Relaxed structures: Fm-3m KF(100) on R-3m RbSmSe2(0001)

9 cells of KF(100) on 8 of RbSmSe2(0001), with [01-3] along [11-20]; the film is strained by +4.4% and −2.5% in the plane and +0.0% along its normal. The learned potential PET-MAD placed the film on the substrate, for up to three pairs of terminations. DFT then relaxed up to 6 Å on each side of the interface, with the rest of the substrate held and the rest of the film rigid, and the same atoms of each slab alone.

The interface (63 F, 63 K, 24 Rb, 48 Se and 24 Sm atoms), relaxed in r2SCAN+rVV10:
222
Lattice="4.289 -7.4287 0 15.0114 3.7144 0 0 0 56" pbc="T T F"
Rb 6.412 -3.732 7.359
Rb 14.989 -3.733 7.359
Rb 4.267 -0.018 7.359
Rb 12.845 -0.018 7.359
Se 8.579 -4.953 9.44
Se 6.435 -1.238 9.44
Se 15.013 -1.238 9.44
Se 12.868 2.476 9.44
Se 4.285 -4.956 9.457
Se 12.863 -4.956 9.457
Se 2.141 -1.242 9.457
Se 10.719 -1.242 9.457
Sm 6.411 -6.205 10.983
Sm 4.267 -2.49 10.983
Sm 8.598 -2.468 10.954
Sm 12.845 -2.49 10.983
Sm 17.175 -2.468 10.954
Sm 6.453 1.246 10.954
Sm 10.7 1.224 10.983
Sm 15.031 1.246 10.954
Se 2.144 -3.714 12.503
Se 6.434 -3.714 12.503
Se 10.722 -3.714 12.503
Se 15.011 -3.714 12.503
Se 0 0 12.503
Se 4.289 0 12.503
Se 8.578 0 12.503
Se 12.867 0 12.503
Rb 4.289 -4.953 14.866
Rb 8.578 -4.953 14.866
Rb 12.867 -4.952 14.866
Rb 2.144 -1.238 14.866
Rb 6.434 -1.238 14.866
Rb 10.723 -1.238 14.866
Rb 15.011 -1.238 14.866
Rb 12.867 2.476 14.866
Se 6.434 -6.191 17.228
Se 4.289 -2.476 17.228
Se 8.578 -2.476 17.228
Se 12.867 -2.476 17.228
Se 17.156 -2.476 17.228
Se 6.433 1.238 17.228
Se 10.722 1.238 17.228
Se 15.011 1.238 17.228
Sm 2.144 -3.714 18.82
Sm 6.434 -3.714 18.82
Sm 10.722 -3.714 18.82
Sm 15.011 -3.714 18.82
Sm 0 0 18.82
Sm 4.289 0 18.82
Sm 8.578 0 18.82
Sm 12.867 0 18.82
Se 4.289 -4.953 20.412
Se 8.578 -4.953 20.412
Se 12.867 -4.952 20.412
Se 2.144 -1.238 20.412
Se 6.434 -1.238 20.412
Se 10.723 -1.238 20.412
Se 15.011 -1.238 20.412
Se 12.867 2.476 20.412
Rb 6.434 -6.191 22.775
Rb 4.289 -2.476 22.775
Rb 8.578 -2.476 22.775
Rb 12.867 -2.476 22.775
Rb 17.156 -2.476 22.775
Rb 6.433 1.238 22.775
Rb 10.722 1.238 22.775
Rb 15.011 1.238 22.775
Se 6.425 -3.722 25.148
Se 10.726 -3.726 25.115
Se 15.015 -3.718 25.149
Se 0.002 -0.007 25.128
Se 4.292 -0.011 25.148
Se 8.576 -0.005 25.118
Se 12.876 -0.005 25.145
Se 17.158 -0.011 25.13
Sm 4.26 -4.979 26.721
Sm 12.844 -4.975 26.707
Sm 8.601 -4.945 26.707
Sm 2.126 -1.265 26.712
Sm 10.703 -1.262 26.696
Sm 6.462 -1.237 26.721
Sm 15.036 -1.236 26.728
Sm 12.892 2.483 26.719
Se 6.406 -6.218 28.274
Se 4.27 -2.518 28.314
Se 8.611 -2.467 28.298
Se 12.841 -2.509 28.284
Se 6.457 1.246 28.335
Se 10.692 1.207 28.273
Se 15.037 1.251 28.318
Se 17.174 -2.478 28.361
Rb 12.856 -0.024 30.223
Rb 6.482 -3.774 30.267
Rb 14.963 -3.807 30.318
Rb 4.271 -0.023 30.258
K 3.464 -5.888 32.149
K 6.965 1.563 32.473
K 10.832 -2.236 32.57
F 16.673 -4.03 32.715
K 14.605 1.611 32.736
F 5.338 -4.024 32.783
F 9.014 -4.032 32.83
F 13.075 -4.024 32.77
K 3.252 -2.254 32.769
F 5.092 -0.318 32.838
F 1.355 -0.319 32.864
F 8.918 -0.317 32.938
F 12.707 -0.315 32.889
F 16.502 -0.333 32.902
K 10.666 1.467 32.927
K 7.294 -5.879 33.004
K 7.146 -2.071 32.956
K 14.719 -2.073 33.027
F 3.537 -5.904 35.446
K 5.278 -4.05 35.425
K 9.171 -4.049 35.438
K 12.923 -4.043 35.417
K 16.798 -4.026 35.392
F 3.308 -2.166 35.423
F 10.929 -2.189 35.375
K 5.092 -0.309 35.45
F 6.881 1.53 35.375
F 14.495 1.52 35.4
F 7.346 -5.887 35.513
F 7.102 -2.195 35.489
F 14.731 -2.186 35.522
K 1.239 -0.313 35.451
K 8.901 -0.322 35.487
K 12.694 -0.321 35.476
K 16.567 -0.338 35.47
F 10.693 1.551 35.48
K 3.538 -5.896 38.089
K 7.35 -5.896 38.089
F 5.325 -4.039 38.089
F 9.137 -4.039 38.089
F 12.95 -4.039 38.089
F 16.762 -4.039 38.089
K 3.3 -2.182 38.089
K 7.112 -2.182 38.089
K 10.924 -2.182 38.089
K 14.737 -2.182 38.089
F 1.274 -0.325 38.089
F 5.087 -0.325 38.089
F 8.899 -0.325 38.089
F 12.711 -0.325 38.089
F 16.524 -0.325 38.089
K 6.874 1.532 38.089
K 10.686 1.533 38.089
K 14.498 1.532 38.089
F 3.538 -5.896 40.727
F 7.35 -5.896 40.727
K 5.325 -4.039 40.727
K 9.137 -4.039 40.727
K 12.95 -4.039 40.727
K 16.762 -4.039 40.727
F 3.3 -2.182 40.727
F 7.112 -2.182 40.727
F 10.924 -2.182 40.727
F 14.737 -2.182 40.727
K 1.274 -0.325 40.727
K 5.087 -0.325 40.727
K 8.899 -0.325 40.727
K 12.711 -0.325 40.727
K 16.524 -0.325 40.727
F 6.874 1.532 40.727
F 10.686 1.533 40.727
F 14.498 1.532 40.727
K 3.538 -5.896 43.365
K 7.35 -5.896 43.365
F 5.325 -4.039 43.365
F 9.137 -4.039 43.365
F 12.95 -4.039 43.365
F 16.762 -4.039 43.365
K 3.3 -2.182 43.365
K 7.112 -2.182 43.365
K 10.924 -2.182 43.365
K 14.737 -2.182 43.365
F 1.274 -0.325 43.365
F 5.087 -0.325 43.365
F 8.899 -0.325 43.365
F 12.711 -0.325 43.365
F 16.524 -0.325 43.365
K 6.874 1.532 43.365
K 10.686 1.533 43.365
K 14.498 1.532 43.365
F 3.54 -5.888 46.016
F 7.353 -5.888 46.016
K 5.334 -4.032 46.005
K 9.146 -4.032 46.005
K 12.958 -4.032 46.005
K 16.771 -4.032 46.005
F 3.302 -2.174 46.016
F 7.115 -2.174 46.016
F 10.927 -2.174 46.016
F 14.739 -2.174 46.016
K 1.283 -0.318 46.005
K 5.095 -0.318 46.005
K 8.908 -0.318 46.005
K 12.72 -0.318 46.005
K 16.533 -0.318 46.005
F 6.876 1.541 46.016
F 10.689 1.541 46.016
F 14.501 1.541 46.016
K 3.538 -5.896 48.645
K 7.35 -5.896 48.645
F 5.325 -4.04 48.623
F 9.138 -4.04 48.623
F 12.95 -4.04 48.623
F 16.763 -4.04 48.623
K 3.299 -2.182 48.645
K 7.112 -2.182 48.645
K 10.924 -2.182 48.645
K 14.737 -2.182 48.645
F 1.275 -0.326 48.623
F 5.087 -0.326 48.623
F 8.899 -0.326 48.623
F 12.712 -0.326 48.623
F 16.524 -0.326 48.623
K 6.873 1.532 48.645
K 10.686 1.532 48.645
K 14.498 1.532 48.645

The strained slab of Fm-3m KF(100) alone (63 F and 63 K atoms), relaxed in r2SCAN+rVV10:
126
Lattice="4.289 -7.4287 0 15.0114 3.7144 0 0 0 30.24" pbc="T T F"
K 3.544 -5.922 7.202
K 7.356 -5.922 7.202
F 5.331 -4.065 7.22
F 9.143 -4.065 7.22
F 12.956 -4.065 7.22
F 16.768 -4.065 7.22
K 3.306 -2.208 7.202
K 7.118 -2.208 7.202
K 10.931 -2.208 7.202
K 14.743 -2.208 7.202
F 1.28 -0.351 7.22
F 5.093 -0.351 7.22
F 8.905 -0.351 7.22
F 12.718 -0.351 7.22
F 16.53 -0.351 7.22
K 6.88 1.506 7.202
K 10.692 1.506 7.202
K 14.505 1.506 7.202
F 3.544 -5.922 9.837
F 7.356 -5.922 9.837
K 5.331 -4.065 9.845
K 9.144 -4.065 9.845
K 12.956 -4.065 9.845
K 16.768 -4.065 9.845
F 3.305 -2.207 9.837
F 7.118 -2.207 9.837
F 10.93 -2.207 9.837
F 14.743 -2.207 9.837
K 1.28 -0.351 9.845
K 5.093 -0.351 9.845
K 8.905 -0.351 9.845
K 12.718 -0.351 9.845
K 16.53 -0.351 9.845
F 6.879 1.507 9.837
F 10.692 1.507 9.837
F 14.504 1.507 9.837
K 3.544 -5.923 12.482
K 7.357 -5.923 12.482
F 5.332 -4.066 12.482
F 9.144 -4.066 12.482
F 12.956 -4.066 12.482
F 16.769 -4.066 12.482
K 3.306 -2.208 12.482
K 7.119 -2.208 12.482
K 10.931 -2.208 12.482
K 14.743 -2.208 12.482
F 1.281 -0.351 12.482
F 5.093 -0.351 12.482
F 8.906 -0.351 12.482
F 12.718 -0.351 12.482
F 16.53 -0.351 12.482
K 6.88 1.506 12.482
K 10.693 1.506 12.482
K 14.505 1.506 12.482
F 3.544 -5.923 15.12
F 7.357 -5.923 15.12
K 5.332 -4.066 15.12
K 9.144 -4.066 15.12
K 12.956 -4.066 15.12
K 16.769 -4.066 15.12
F 3.306 -2.208 15.12
F 7.119 -2.208 15.12
F 10.931 -2.208 15.12
F 14.743 -2.208 15.12
K 1.281 -0.351 15.12
K 5.093 -0.351 15.12
K 8.906 -0.351 15.12
K 12.718 -0.351 15.12
K 16.53 -0.351 15.12
F 6.88 1.506 15.12
F 10.693 1.506 15.12
F 14.505 1.506 15.12
K 3.544 -5.923 17.758
K 7.357 -5.923 17.758
F 5.332 -4.066 17.758
F 9.144 -4.066 17.758
F 12.956 -4.066 17.758
F 16.769 -4.066 17.758
K 3.306 -2.208 17.758
K 7.119 -2.208 17.758
K 10.931 -2.208 17.758
K 14.743 -2.208 17.758
F 1.281 -0.351 17.758
F 5.093 -0.351 17.758
F 8.906 -0.351 17.758
F 12.718 -0.351 17.758
F 16.53 -0.351 17.758
K 6.88 1.506 17.758
K 10.693 1.506 17.758
K 14.505 1.506 17.758
F 3.547 -5.914 20.409
F 7.359 -5.914 20.409
K 5.34 -4.058 20.398
K 9.153 -4.058 20.398
K 12.965 -4.058 20.398
K 16.777 -4.058 20.398
F 3.309 -2.2 20.409
F 7.121 -2.2 20.409
F 10.934 -2.2 20.409
F 14.746 -2.2 20.409
K 1.289 -0.344 20.398
K 5.102 -0.344 20.398
K 8.914 -0.344 20.398
K 12.727 -0.344 20.398
K 16.539 -0.344 20.398
F 6.883 1.514 20.409
F 10.695 1.514 20.409
F 14.508 1.514 20.409
K 3.544 -5.923 23.038
K 7.357 -5.923 23.038
F 5.332 -4.067 23.016
F 9.144 -4.067 23.016
F 12.957 -4.067 23.016
F 16.769 -4.067 23.016
K 3.306 -2.208 23.038
K 7.118 -2.208 23.038
K 10.931 -2.208 23.038
K 14.743 -2.208 23.038
F 1.281 -0.352 23.016
F 5.094 -0.352 23.016
F 8.906 -0.352 23.016
F 12.719 -0.352 23.016
F 16.531 -0.352 23.016
K 6.88 1.506 23.038
K 10.692 1.506 23.038
K 14.505 1.506 23.038
